Relaxed surfaces of Cs12FTeH11S6Se4 (Pm)

Miller indices refer to the conventional cell with roughly a = 8.3 Å, b = 13.8 Å, c = 8.3 Å, beta = 90.2°. A slab's termination, or an adsorbate's site, needn't be the most stable one. Unless it was free, the lattice is the bulk crystal's, which may come from another functional.

A (10-1) slab (24 Cs, 2 F, 22 H, 12 S, 8 Se and 2 Te atoms), relaxed in r2SCAN+rVV10 with the first 32 atoms held:
70
Lattice="11.778 0 0 0 13.8116 0 0 0 27.2379" pbc="T T F"
H 4.864 0 11.232
F 0.639 0 11.416
Cs 8.729 2.184 12.061
Se 5.88 4.62 12.102
Cs 2.897 6.906 12.137
Se 5.88 9.191 12.102
Cs 8.729 11.627 12.061
S 5.835 0 12.193
Cs 2.948 2.417 12.167
Se 11.716 4.52 12.172
Cs 8.821 6.906 12.162
Se 11.716 9.292 12.172
Cs 2.948 11.395 12.167
H 6.926 4.606 13.155
H 6.926 9.205 13.155
H 3.847 0 14.083
H 9.716 4.545 14.136
H 9.716 9.266 14.136
S 2.896 0 15.048
Cs 5.83 2.31 15.024
Cs 5.83 11.502 15.024
Te 8.856 0 15.103
Cs 0.058 2.288 15.134
S 2.956 4.642 15.078
S 8.771 4.635 15.102
Cs 5.874 6.906 15.098
Cs 11.736 6.906 15.07
S 2.956 9.17 15.078
S 8.771 9.176 15.102
Cs 0.058 11.523 15.134
H 2.01 4.643 16.048
H 2.01 9.168 16.048
H 9.207 0 7.987
H 3.27 4.372 8.08
H 3.27 9.44 8.08
Cs 0.003 2.39 9.088
Cs 5.917 6.906 9.12
Cs 0.003 11.421 9.088
Te 2.886 0 9.167
Cs 5.932 2.266 9.176
Cs 0.071 6.906 9.224
Cs 5.932 11.546 9.176
S 8.882 0 9.291
S 8.871 4.626 9.28
S 8.871 9.186 9.28
S 2.99 4.676 9.359
S 2.99 9.135 9.359
H 7.953 4.622 10.274
H 7.953 9.19 10.274
H 1.394 0 10.691
H 10.654 4.557 11.128
H 10.654 9.254 11.128
H 7.357 0 16.631
H 10.927 0 17.048
H 4.954 4.53 16.997
H 4.954 9.281 16.997
F 6.648 0 17.375
Cs 2.828 2.234 17.89
Cs 8.765 6.906 17.894
Cs 2.828 11.577 17.89
Cs 8.939 2.385 18.026
Se 0.012 4.643 18.014
Cs 3.028 6.906 18.047
Se 0.012 9.168 18.014
Cs 8.939 11.427 18.026
S 0.037 0 18.08
Se 5.788 4.433 18.214
Se 5.788 9.379 18.214
H 0.592 4.623 19.362
H 0.592 9.189 19.362

A (10-1) slab (24 Cs, 2 F, 22 H, 12 S, 8 Se and 2 Te atoms), relaxed in r2SCAN+rVV10 with the first 32 atoms held:
70
Lattice="11.778 0 0 0 13.8116 0 0 0 27.7599" pbc="T T F"
S 8.753 0 12.116
Cs 11.686 2.31 12.092
S 8.813 4.642 12.146
Cs 5.814 6.906 12.138
S 8.813 9.17 12.146
Cs 11.686 11.502 12.092
Te 2.934 0 12.171
Cs 5.915 2.288 12.202
S 2.85 4.635 12.17
Cs 11.73 6.906 12.166
S 2.85 9.176 12.17
Cs 5.915 11.523 12.202
H 7.867 4.643 13.116
H 7.867 9.168 13.116
H 1.388 0 13.677
H 10.669 4.554 14.083
H 10.669 9.258 14.083
H 4.864 0 14.192
F 0.639 0 14.377
Cs 8.729 2.184 15.022
Cs 8.729 11.627 15.022
Cs 2.948 2.417 15.128
Se 11.716 4.52 15.133
Se 5.88 4.62 15.063
Cs 2.897 6.906 15.098
Cs 8.821 6.906 15.123
Se 5.88 9.191 15.063
Se 11.716 9.292 15.133
Cs 2.948 11.395 15.128
S 5.835 0 15.153
H 6.926 4.606 16.116
H 6.926 9.205 16.116
H 5.187 4.642 7.9
H 5.187 9.17 7.9
H 11.119 0 8.105
Se 11.726 4.575 9.137
Se 11.726 9.236 9.137
F 6.782 0 9.237
Cs 8.541 2.092 9.196
Cs 2.746 2.249 9.152
Se 5.777 4.56 9.242
Cs 2.79 6.906 9.193
Se 5.777 9.252 9.242
Cs 2.746 11.563 9.152
Cs 8.541 11.72 9.196
S 11.713 0 9.313
Cs 8.786 6.906 9.304
H 0.872 4.613 10.29
H 0.872 9.198 10.29
H 9.725 0 11.175
H 3.767 4.576 11.175
H 3.767 9.235 11.175
H 3.663 0 16.943
H 9.603 4.512 16.943
H 9.603 9.3 16.943
S 2.799 0 17.981
Cs 5.652 2.362 18.045
S 8.759 4.589 17.998
S 2.842 4.693 18.034
Cs 5.804 6.906 17.999
Cs 11.61 6.906 18.024
S 2.842 9.119 18.034
S 8.759 9.223 17.998
Cs 5.652 11.45 18.045
Te 8.794 0 18.167
Cs 0.062 2.453 18.169
Cs 0.062 11.358 18.169
H 2.609 4.881 19.346
H 2.609 8.931 19.346
H 9.509 0 19.668

A (110) slab (24 Cs, 2 F, 22 H, 12 S, 8 Se and 2 Te atoms), relaxed in r2SCAN+rVV10 with the first 31 atoms held:
70
Lattice="8.3539 0 0 -0.0054 16.1178 0 0 0 31.2445" pbc="T T F"
S 6.21 15.76 12.4
Cs 4.099 2.635 12.983
Cs 8.298 2.636 12.984
S 2 5.634 13.562
Se 6.189 5.691 13.629
H 7.673 5.699 13.615
Cs 8.179 8.83 14.12
Cs 4.195 8.748 14.186
H 1.988 6.407 14.674
S 6.147 11.772 14.774
Cs 4.151 14.914 15.309
Cs 8.209 14.826 15.371
F 1.985 12.278 15.615
S 2 1.742 15.903
H 6.14 12.47 15.935
Se 6.189 1.775 15.986
H 7.673 1.758 15.985
H 6.224 7.105 16.025
Cs 4.079 4.778 16.544
Cs 8.316 4.78 16.548
H 2.022 12.806 16.493
H 1.988 2.362 17.107
H 0.538 7.848 17.085
Se 2.021 7.874 17.062
S 6.21 7.805 17.185
Cs 4.151 10.772 17.801
Cs 8.209 10.868 17.752
Te 2.056 13.919 18.343
H 4.849 13.882 18.282
S 6.216 13.884 18.285
H 6.224 3.228 18.357
F 2.079 8.53 8.211
Cs 4.112 10.923 8.308
Cs 8.274 10.783 8.364
H 6.081 3.496 8.713
S 1.988 13.669 8.77
Se 6.215 13.705 8.816
H 7.696 13.722 8.797
H 2.085 8.803 9.201
Cs 8.315 0.538 9.417
Cs 4.092 0.481 9.493
H 0.582 3.516 9.807
Se 2.058 3.479 9.861
S 6.196 3.419 10.051
H 1.963 14.073 10.061
Cs 4.119 6.322 10.711
Cs 8.296 6.42 10.674
S 6.234 9.535 10.917
H 4.874 9.53 11.008
Te 2.07 9.635 11.181
H 6.246 15.077 11.229
Cs 4.218 12.697 11.931
Cs 8.163 12.594 11.961
H 0.527 15.647 12.363
Se 2.008 15.588 12.37
Cs 8.156 0.856 19.212
Cs 4.19 0.974 19.211
S 6.185 4.036 19.438
Se 2.016 3.916 19.514
H 0.537 3.892 19.574
Cs 4.089 6.92 20.041
Cs 8.265 6.903 20.084
S 1.99 9.85 20.592
Se 6.169 9.844 20.778
H 7.648 9.846 20.811
Cs 8.175 12.891 21.174
Cs 4.148 12.786 21.263
S 6.119 15.557 21.725
H 1.992 9.884 21.937
H 6.118 0.113 22.887

A (032) slab (48 Cs, 4 F, 44 H, 24 S, 16 Se and 4 Te atoms), relaxed in r2SCAN+rVV10 with the first 65 atoms held:
140
Lattice="8.3081 0 0 0.0162 37.2978 0 0 0 27.8845" pbc="T T F"
Cs 4.156 33.41 12.256
Cs 4.131 2.365 12.392
Cs 8.282 2.353 12.405
S 2.018 5.444 12.377
H 3.369 5.518 12.429
Cs 8.308 8.605 12.354
Cs 4.145 8.72 12.414
S 2.012 11.654 12.43
S 6.223 11.702 12.377
H 7.578 11.706 12.373
Se 6.177 17.822 12.359
S 2.023 17.923 12.419
H 3.375 17.864 12.35
Cs 4.143 20.973 12.436
Cs 8.291 20.987 12.421
Se 2.113 24.096 12.396
H 4.894 24.054 12.407
S 6.249 24.064 12.399
Cs 8.308 27.094 12.37
Te 2.088 30.292 12.443
F 7.213 30.341 12.389
H 8.237 30.315 12.417
Cs 8.319 33.482 12.364
Se 2.119 36.553 12.418
S 6.255 36.553 12.45
Se 6.171 5.514 12.472
Cs 4.161 14.709 12.469
Cs 8.302 14.832 12.524
Cs 4.166 27.162 12.487
H 4.9 36.545 12.46
H 2.104 23.109 13.504
H 2.109 35.545 13.508
H 6.184 22.327 14.444
H 6.19 34.685 14.377
H 2.014 28.414 14.512
Cs 4.145 11.955 15.349
Cs 8.313 24.447 15.447
H 3.38 33.706 15.444
Se 2.102 2.64 15.489
H 4.884 2.599 15.501
S 6.239 2.609 15.492
Cs 8.297 5.639 15.463
Te 2.077 8.836 15.536
F 7.202 8.885 15.482
H 8.227 8.86 15.51
Cs 8.308 12.026 15.458
Se 2.108 15.097 15.511
S 6.244 15.097 15.543
Cs 4.136 18.207 15.485
Cs 8.288 18.195 15.498
S 2.023 21.286 15.47
H 3.375 21.36 15.522
Cs 4.15 24.562 15.508
S 2.017 27.496 15.524
S 6.228 27.545 15.471
H 7.583 27.549 15.466
Se 6.182 33.664 15.452
S 2.028 33.765 15.512
Cs 4.149 36.815 15.53
Cs 8.297 36.829 15.514
Cs 4.156 5.706 15.581
H 4.889 15.09 15.554
Se 6.177 21.356 15.565
Cs 4.166 30.551 15.562
Cs 8.308 30.674 15.618
H 6.396 2.427 7.914
H 6.211 27.458 8.004
H 2.033 33.626 8.023
H 3.364 2 9.235
Se 2.103 8.237 9.238
Te 2.041 14.425 9.195
Cs 4.115 17.614 9.242
Se 2.115 20.715 9.216
Cs 4.063 30.244 9.233
H 7.551 33.156 9.225
Se 6.177 2.056 9.317
Cs 4.075 5.126 9.345
H 4.879 8.194 9.27
H 4.887 20.71 9.311
H 3.352 26.948 9.297
Cs 0.033 30.067 9.291
S 1.997 33.199 9.299
S 2.026 2.002 9.428
Cs 0.011 5.167 9.414
S 6.225 8.192 9.417
Cs 8.245 11.25 9.358
H 8.187 14.6 9.382
Cs 0.027 17.744 9.357
Cs 4.173 23.869 9.37
Cs 8.251 23.859 9.429
S 2.006 26.844 9.378
Se 6.157 27.051 9.413
S 6.208 33.121 9.377
Cs 4.174 36.196 9.364
Cs 4.17 11.345 9.471
S 6.233 20.711 9.453
Cs 8.284 36.352 9.472
F 7.185 14.725 9.561
H 2.113 19.894 10.446
H 2.118 7.407 10.463
H 6.16 18.881 11.312
H 6.147 6.5 11.355
H 1.996 12.583 11.425
H 2.119 1.633 16.589
H 2.121 14.069 16.594
H 6.15 13.061 17.4
H 6.155 0.738 17.466
H 1.971 6.802 17.554
F 7.227 24.58 18.343
Cs 4.163 27.782 18.425
Cs 8.275 2.921 18.519
S 6.226 6.097 18.466
H 3.356 12.234 18.532
S 2.008 12.336 18.485
Cs 8.238 15.298 18.529
S 6.238 18.437 18.466
Cs 0.045 21.396 18.471
Cs 8.268 27.843 18.508
S 6.249 31.002 18.504
Cs 0.014 34.023 18.489
Cs 4.11 34.041 18.519
S 2.049 37.2 18.474
Cs 4.159 3.106 18.639
H 7.57 6.074 18.624
Se 6.143 12.135 18.552
Cs 4.188 15.297 18.647
Se 2.086 18.342 18.618
Cs 4.095 21.46 18.605
H 8.239 24.612 18.551
Se 2.105 30.928 18.597
H 3.395 37.232 18.624
S 1.986 6.012 18.661
Cs 4.081 8.926 18.732
Cs 0.015 9.16 18.669
H 4.915 18.408 18.743
H 4.911 30.966 18.696
Se 6.184 37.198 18.685
Te 2.079 24.672 18.768
H 1.521 18.267 19.97
H 2.055 30.494 19.998

A (11-1) slab (24 Cs, 2 F, 22 H, 12 S, 8 Se and 2 Te atoms), relaxed in r2SCAN+rVV10 with the first 29 atoms held:
70
Lattice="11.778 0 0 -5.9214 15.0161 0 0 0 27.4089" pbc="T T F"
S 2.956 1.971 11.929
S 8.771 1.956 11.949
Cs 2.948 9.325 11.902
Cs -3.049 9.58 11.896
H 6.926 6.923 11.951
H 4.864 11.915 11.99
F 0.639 11.842 12.16
H 2.01 1.592 12.822
Cs 5.874 4.046 12.836
Cs -0.042 4.057 12.81
H -2.062 6.595 12.877
S 5.835 11.538 12.874
Cs -3.049 13.598 13.61
H 4.813 1.13 13.676
S 2.956 6.136 13.706
S 8.771 6.133 13.731
Cs 2.948 13.771 13.799
Se 5.859 0.687 14.629
Se 0.024 0.807 14.604
H 2.01 5.754 14.598
Cs 5.83 8.302 14.572
H 3.847 10.796 14.612
Cs 0.058 8.279 14.681
Cs 8.818 2.895 15.533
H 4.813 5.457 15.522
S 2.896 10.417 15.5
H 1.07 0.381 15.567
Cs 2.964 2.885 15.556
Te -2.922 10.396 15.55
H -0.681 3.718 8.065
Cs 8.795 0.989 8.311
S -2.96 8.563 8.476
Cs -0.319 10.607 8.998
Se 6.007 3.031 9.093
H 7.741 8.062 9.118
H -2.676 13.469 9.117
Se -0.086 2.973 9.181
Cs 6.125 10.691 9.165
Cs 8.802 5.336 9.882
Te 2.832 12.603 9.942
Cs 2.933 4.921 10.034
H -1.03 7.748 10.078
H 6.947 2.75 10.202
S -2.943 12.721 10.202
Cs -5.77 14.847 10.937
Cs -0.197 14.957 10.94
H 9.687 2.378 11.044
Se 5.835 7.329 11.029
Se 0.022 7.457 11.085
H 1.336 12.094 11.457
Cs 5.604 12.483 16.449
Se -0.072 4.913 16.456
Se 5.811 5.095 16.566
Cs 0.295 12.417 16.614
H -3.016 13.254 16.874
H 7.433 9.889 17.046
Cs 8.921 7.019 17.254
H -0.965 9.598 17.361
H 0.929 4.578 17.506
S 2.84 14.941 17.534
Cs 2.684 7.154 17.59
S -3.15 14.286 17.745
F 6.785 9.67 17.822
Cs 5.492 1.555 18.187
Cs 0.136 1.635 18.25
H 3.831 4.252 18.344
S -0.126 9.277 18.384
H 2.622 14.357 18.726
S 2.813 3.67 19.017
Cs -2.791 11.167 19.306

A (011) slab (24 Cs, 2 F, 22 H, 12 S, 8 Se and 2 Te atoms), relaxed in r2SCAN+rVV10 with the first 26 atoms held:
70
Lattice="8.3081 0 0 0.0054 16.1415 0 0 0 30.5739" pbc="T T F"
Cs 4.131 15.609 12.848
Cs 8.282 15.6 12.864
Se 2.102 12.562 13.47
H 4.884 12.563 13.513
S 6.239 12.568 13.501
Cs 4.139 9.447 13.913
Cs 8.302 9.537 14.006
F 7.196 6.459 14.632
Te 2.072 6.422 14.695
H 8.221 6.44 14.665
H 2.093 11.782 14.733
Cs 8.292 3.27 15.236
Cs 4.15 3.358 15.338
Se 2.097 0.332 15.836
S 6.233 0.301 15.845
H 6.173 11.105 15.751
H 4.878 0.293 15.855
Cs 4.133 13.416 16.474
Cs 8.281 13.427 16.456
H 3.364 10.348 16.986
Se 6.166 10.308 17.002
S 2.012 10.419 17.042
H 1.998 4.976 17.085
H 2.093 15.717 17.113
Cs 4.15 7.274 17.706
Cs 8.292 7.406 17.737
Cs 4.479 7.387 8.275
H 6.469 14.873 8.415
H 4.834 4.399 8.803
Se 2.143 4.625 8.752
S 6.185 4.473 8.882
Cs 4.079 1.564 9.341
Cs 0.043 1.691 9.43
H 1.456 8.284 9.738
H 3.381 14.7 9.781
Se 6.224 14.758 9.857
S 2.045 14.712 9.986
H 2.227 3.968 10.077
Cs 4.177 11.818 10.53
Cs 8.307 11.865 10.581
S 2.165 8.883 10.712
H 7.521 8.747 10.852
H 6.159 3.309 11.035
S 6.182 8.797 11.012
Cs 0.012 5.716 11.471
Cs 4.173 5.671 11.747
S 2.052 2.467 12.305
H 3.406 2.532 12.314
Se 6.18 2.566 12.334
S 6.185 4.341 18.144
H 7.539 4.335 18.171
S 1.986 4.311 18.278
H 6.246 15.011 18.274
Cs 0 1.327 18.719
Cs 4.152 1.321 19.15
S 1.917 14.186 19.419
Se 6.154 14.287 19.561
H 3.24 14.352 19.644
Cs 8.281 11.115 19.864
Cs 4.073 11.225 19.927
S 6.193 8.335 20.509
Se 2.095 8.247 20.629
H 4.856 8.302 20.708
Cs 4.15 5.113 21.043
Cs 8.172 5.318 21.09
F 7.097 2.203 21.381
H 8.117 2.29 21.644
Te 1.896 2.365 22.004
H 2.032 8.064 22.082
Cs 0.124 15.426 22.224

A (230) slab (48 Cs, 4 F, 44 H, 24 S, 16 Se and 4 Te atoms), relaxed in r2SCAN+rVV10 with the first 65 atoms held:
140
Lattice="8.3539 0 0 -0.0161 37.2056 0 0 0 28.2336" pbc="T T F"
H 6.229 15.647 11.905
H 6.224 28.107 11.852
Cs 8.19 1.155 12.79
Cs 4.162 7.354 12.793
S 2.006 10.36 12.812
H 0.544 16.579 12.804
Se 2.026 16.6 12.776
H 4.855 22.73 12.824
S 6.221 22.732 12.826
Cs 4.206 1.087 12.87
S 6.157 4.168 12.869
Cs 8.22 7.28 12.87
Se 6.195 10.407 12.887
H 7.679 10.391 12.89
Cs 4.084 13.462 12.86
Cs 8.321 13.465 12.864
S 6.215 16.556 12.91
Cs 4.157 19.586 12.947
Cs 8.214 19.671 12.881
Te 2.061 22.778 12.877
Cs 8.179 25.784 12.948
Cs 4.195 25.87 12.888
H 0.538 28.906 12.871
Se 2.021 28.876 12.889
S 6.21 29.014 12.859
Cs 4.094 32.063 12.859
Cs 8.293 32.064 12.859
S 1.995 35.117 12.854
Se 6.184 35.186 12.909
H 7.668 35.191 12.893
F 1.995 4.825 13.598
H 1.983 36.089 13.797
H 6.15 5.075 13.875
H 1.994 11.198 13.875
H 2.033 5.512 14.358
H 6.229 12.287 14.936
H 6.218 37.032 14.989
H 0.549 0.759 15.888
Se 2.032 0.78 15.86
H 4.86 6.91 15.908
S 6.226 6.912 15.911
S 6.215 13.194 15.943
Cs 4.099 16.243 15.943
Cs 8.298 16.244 15.944
S 2 19.297 15.938
Cs 8.179 22.54 15.874
Cs 4.151 28.74 15.877
S 1.995 31.745 15.896
Cs 4.074 34.847 15.945
Cs 8.311 34.85 15.948
S 6.221 0.736 15.994
Cs 4.162 3.766 16.031
Cs 8.22 3.851 15.965
Te 2.066 6.958 15.961
Cs 8.185 9.964 16.032
Cs 4.201 10.05 15.972
H 0.544 13.086 15.955
Se 2.026 13.056 15.973
Se 6.189 19.366 15.993
H 7.673 19.371 15.977
Cs 4.195 22.473 15.954
S 6.147 25.553 15.953
Cs 8.209 28.666 15.954
Se 6.184 31.793 15.971
H 7.668 31.776 15.974
H 6.196 7.339 8.475
H 6.101 32.109 8.523
H 6.061 1.313 8.627
H 0.449 1.354 9.547
Te 2.128 1.397 9.556
H 7.678 13.782 9.648
H 0.572 32.273 9.605
H 0.565 7.52 9.659
Se 2.041 7.469 9.736
Se 6.197 13.79 9.691
S 2.027 13.86 9.742
S 6.164 19.907 9.699
H 7.681 26.149 9.685
S 2.01 26.167 9.706
Se 6.2 26.169 9.729
Se 2.049 32.294 9.658
S 6.224 7.579 9.798
Cs 8.22 16.853 9.797
Cs 4.161 23.146 9.773
Cs 4.084 29.183 9.838
Cs 8.314 29.199 9.772
Cs 8.213 4.484 9.925
Cs 4.215 4.564 9.865
Cs 4.105 10.631 9.906
Cs 8.32 10.638 9.866
Cs 4.17 16.763 9.864
Cs 8.196 23.044 9.861
S 6.2 32.285 9.852
Cs 4.128 35.239 9.925
Cs 8.277 35.294 9.854
S 6.105 1.435 9.964
F 2.008 20.619 10.563
H 6.136 20.677 10.809
H 1.986 14.609 10.868
H 1.966 26.808 10.895
H 2.039 21.318 11.325
F 1.967 26.189 16.6
H 1.963 20.287 16.867
H 6.133 26.512 16.92
H 1.965 32.626 16.927
H 2.016 26.885 17.391
H 6.252 21.246 17.928
H 6.229 33.734 17.903
F 1.903 10.667 18.311
S 6.197 28.292 18.832
Cs 8.205 6.748 18.917
Cs 8.333 12.624 18.944
Cs 3.948 12.67 18.892
S 2.018 15.936 18.898
Se 1.998 22.181 18.896
H 4.837 28.291 18.945
S 6.167 34.598 18.941
Cs 8.277 0.448 18.997
Cs 4.105 0.452 18.952
S 2.016 3.52 18.952
Cs 4.167 6.625 19.01
S 6.118 9.623 19.02
Cs 4.083 19.04 18.998
S 6.199 22.05 19.013
H 0.519 22.156 18.99
Te 2.066 28.243 19.021
Cs 4.127 31.449 19.043
Se 2.01 34.536 19.034
Se 6.186 3.552 19.13
Se 6.126 15.9 19.052
H 7.602 15.857 19.12
Cs 8.28 18.99 19.081
Cs 4.185 25.185 19.059
Cs 8.168 25.317 19.055
Cs 8.212 31.278 19.148
H 0.531 34.502 19.094
H 7.666 3.57 19.165
H 2.153 16.204 20.209
H 2.03 3.689 20.286
H 6.106 10.048 20.295

A (100) slab (24 Cs, 2 F, 22 H, 12 S, 8 Se and 2 Te atoms), relaxed in r2SCAN+rVV10 with the first 44 atoms held:
70
Lattice="8.3539 0 0 0 13.8116 0 0 0 35.6849" pbc="T T F"
H 4.86 0 13.617
S 6.226 0 13.621
S 2.006 4.635 13.629
S 2.006 9.176 13.629
Te 2.066 0 13.689
Se 6.195 4.62 13.717
H 7.679 4.606 13.708
Se 6.195 9.191 13.717
H 7.679 9.205 13.708
H 1.994 4.545 14.981
H 1.994 9.266 14.981
Cs 4.084 6.906 15.744
Cs 8.321 6.906 15.748
Cs 8.185 2.184 15.755
Cs 4.201 2.288 15.769
Cs 4.201 11.523 15.769
Cs 8.185 11.627 15.755
H 6.229 4.643 16.498
H 6.229 9.168 16.498
S 6.152 0 17.832
Se 2.026 4.52 17.783
H 0.544 4.554 17.79
H 0.544 9.258 17.79
Se 2.026 9.292 17.783
S 6.215 4.642 17.853
S 6.215 9.17 17.853
F 1.99 0 18.814
H 6.145 0 19.187
H 2.027 0 19.838
Cs 8.214 2.31 19.918
Cs 4.157 2.417 19.91
Cs 4.099 6.906 19.895
Cs 8.298 6.906 19.896
Cs 4.157 11.395 19.91
Cs 8.214 11.502 19.918
H 4.855 0 21.925
S 6.221 0 21.929
S 2 4.635 21.937
S 2 9.176 21.937
Te 2.061 0 21.997
Se 6.189 4.62 22.025
H 7.673 4.606 22.016
Se 6.189 9.191 22.025
H 7.673 9.205 22.016
H 6.229 4.611 8.586
H 6.229 9.201 8.586
S 6.225 4.513 9.926
S 6.225 9.298 9.926
F 2.01 0 10.547
Cs 8.201 6.906 11.531
H 2.038 0 11.586
Cs 4.251 6.906 11.592
Cs 8.229 2.306 11.666
Cs 4.144 2.414 11.674
Cs 4.144 11.398 11.674
Cs 8.229 11.506 11.666
H 1.928 4.636 23.285
H 1.928 9.176 23.285
Cs 4.012 6.906 24.047
Cs 8.193 2.172 24.158
Cs 4.199 2.259 24.161
Cs 8.268 6.906 24.205
Cs 4.199 11.552 24.161
Cs 8.193 11.639 24.158
S 6.15 0 25.81
Se 2.007 4.477 25.792
Se 2.007 9.334 25.792
H 6.131 0 27.152
H 1.915 4.961 27.169
H 1.915 8.851 27.169

A (12-1) slab (36 Cs, 3 F, 33 H, 18 S, 12 Se and 3 Te atoms), relaxed in r2SCAN+rVV10 with the first 60 atoms held:
105
Lattice="11.778 0 0 -0.0648 18.1564 0 0 0 32.197" pbc="T T F"
Cs 2.807 14.15 12.673
Se 5.88 5.122 12.769
H 9.704 11.176 12.793
H 1.946 17.258 12.819
Se 11.716 5.153 12.888
Cs 8.805 14.258 12.904
Cs 11.736 1.457 13.543
S 8.753 10.55 13.527
H 4.748 16.562 13.496
Cs 5.874 1.439 13.565
H 6.926 4.449 13.58
Te 2.934 10.514 13.568
Cs 2.948 6.756 14.249
Cs 8.729 7.002 14.32
Se 5.794 15.854 14.273
Se -0.041 15.976 14.285
H 9.716 3.859 14.365
H 1.388 9.536 14.714
S 2.956 3.174 15.019
S 8.771 3.164 15.042
Cs 11.686 12.322 15.008
H 4.864 9.202 15.106
Cs 5.915 12.234 15.077
H 1.005 15.282 15.077
F 0.639 9.082 15.247
H 2.01 2.543 15.756
S 5.835 8.578 15.837
H 3.795 14.6 15.783
Cs 2.9 17.676 15.814
Cs 8.754 17.692 15.795
H 4.813 1.984 16.55
Cs 5.83 4.983 16.492
Cs 0.058 4.928 16.59
S 2.85 14.04 16.577
S 8.813 14.061 16.562
Cs 8.729 10.325 17.155
Se 0.024 1.297 17.252
H 3.847 7.351 17.275
H 7.867 13.433 17.301
Se 5.859 1.328 17.371
Cs 2.948 10.433 17.387
S 2.896 6.725 18.009
H 10.669 12.737 17.979
Cs -0.048 15.77 18.048
Cs 5.814 15.789 18.026
H 1.07 0.624 18.062
Te 8.856 6.689 18.051
Cs 8.869 2.931 18.732
H 3.859 0.034 18.847
Cs 2.872 3.177 18.802
Se 11.716 12.029 18.756
Se 5.88 12.151 18.768
H 7.309 5.711 19.197
Cs 5.83 8.497 19.49
S 2.85 17.495 19.524
S 8.813 17.506 19.502
H 10.786 5.377 19.589
Cs 0.058 8.409 19.56
H 6.926 11.457 19.559
F 6.56 5.257 19.729
Cs 8.78 0.028 7.986
H 11.422 2.785 8.915
Te 8.684 14.611 8.903
H 8.704 6.901 9.486
Se 6.11 1.686 9.701
Cs 8.806 11.073 9.698
Se 11.528 1.604 9.779
H 7.305 13.675 10.201
S 8.939 7.587 10.616
H 10.74 13.228 10.576
Cs 11.624 16.233 10.561
Cs 5.879 16.36 10.588
H 7.077 1.106 10.659
F 6.676 13.197 10.907
Cs 2.929 3.003 11.149
Cs 8.767 3.822 11.061
H 9.521 0.497 11.369
S 11.59 12.546 11.395
Cs -0.021 9.035 11.889
H 10.86 5.916 11.957
Cs 6.014 8.781 12.125
S 2.954 17.756 12.072
S 8.774 17.873 12.237
H 8.779 8.865 20.205
Cs 8.817 13.853 20.203
Cs 2.884 13.98 20.228
H 7.947 16.83 20.297
S 11.684 4.706 20.373
Cs 5.957 0.832 21
Cs 11.686 0.977 20.96
H 10.689 16.114 20.989
S 2.859 10.46 21.177
S 8.674 9.689 21.279
Se 5.854 15.54 21.823
Cs 8.812 5.956 21.928
Se -0.047 15.591 21.898
H 9.759 3.049 22.032
H 2.609 9.506 22.091
Cs 11.416 11.704 22.396
S 8.647 2.447 22.497
Cs 5.966 11.822 22.497
H 6.912 14.799 22.561
H 9.798 14.149 23.273
Cs 8.783 17.012 23.504
S 8.731 13.468 23.752

A (120) slab (24 Cs, 2 F, 22 H, 12 S, 8 Se and 2 Te atoms), relaxed in r2SCAN+rVV10 with the first 22 atoms held:
70
Lattice="8.3539 0 0 -0.0107 21.6068 0 0 0 26.9984" pbc="T T F"
Cs 4.195 17.439 11.754
Cs 8.179 17.362 11.825
H 4.855 14.321 12.138
S 6.221 14.324 12.141
H 6.229 7.18 12.24
Te 2.061 14.376 12.184
Cs 8.214 11.302 12.631
Cs 4.157 11.227 12.709
H 0.544 8.23 12.997
Se 2.026 8.247 12.966
S 6.215 8.223 13.105
Cs 4.084 5.153 13.498
Cs 8.321 5.157 13.501
S 2.006 2.076 13.892
Se 6.195 2.134 13.96
H 7.679 2.118 13.965
Cs 4.151 20.706 14.302
Cs 8.209 20.643 14.39
H 1.994 3.058 14.825
S 6.147 17.562 14.832
Cs 8.179 14.569 15.185
Cs 4.195 14.514 15.273
H 2.444 17.218 7.705
Cs 0.218 19.594 8.348
H 7.608 16.811 8.524
Se 6.152 17.05 8.592
S 1.993 16.677 8.852
Cs 4.201 14.061 9.061
Cs 8.168 13.966 9.155
S 6.171 10.927 9.463
Cs 4.16 7.981 10.048
Cs 8.244 8.055 9.967
H 5.91 19.804 10.157
H 7.679 5.047 10.258
S 2.03 5.12 10.339
Se 6.199 5.062 10.298
F 2.024 11.832 10.314
H 6.13 11.867 10.43
H 2.049 12.681 10.93
Cs 4.141 1.95 10.975
Cs 8.344 2.04 10.966
S 6.302 20.676 11.109
Se 2.054 20.575 11.227
H 0.574 20.569 11.303
H 1.986 6.015 11.352
F 2.003 18.548 15.398
H 6.243 4.326 15.601
H 6.133 18.644 15.652
S 2.118 11.213 15.794
Se 6.149 11.262 15.786
Cs 4.12 8.226 16.041
H 7.601 11.415 16.005
Cs 8.306 8.338 16.12
H 2.03 19.332 16.113
S 6.203 5.347 16.487
Se 2.024 5.285 16.611
H 1.781 12.234 16.612
H 0.544 5.272 16.661
Cs 4.169 2.302 17.083
Cs 8.186 2.171 17.214
S 6.182 20.83 17.272
H 4.822 20.864 17.386
Te 2.054 20.889 17.523
Cs 4.163 17.906 18.003
Cs 8.184 17.971 17.963
Se 2.021 15.002 18.13
H 0.577 14.732 18.224
S 6.17 15.053 18.162
Cs 4.207 12.308 18.651
H 6.75 14.551 19.265
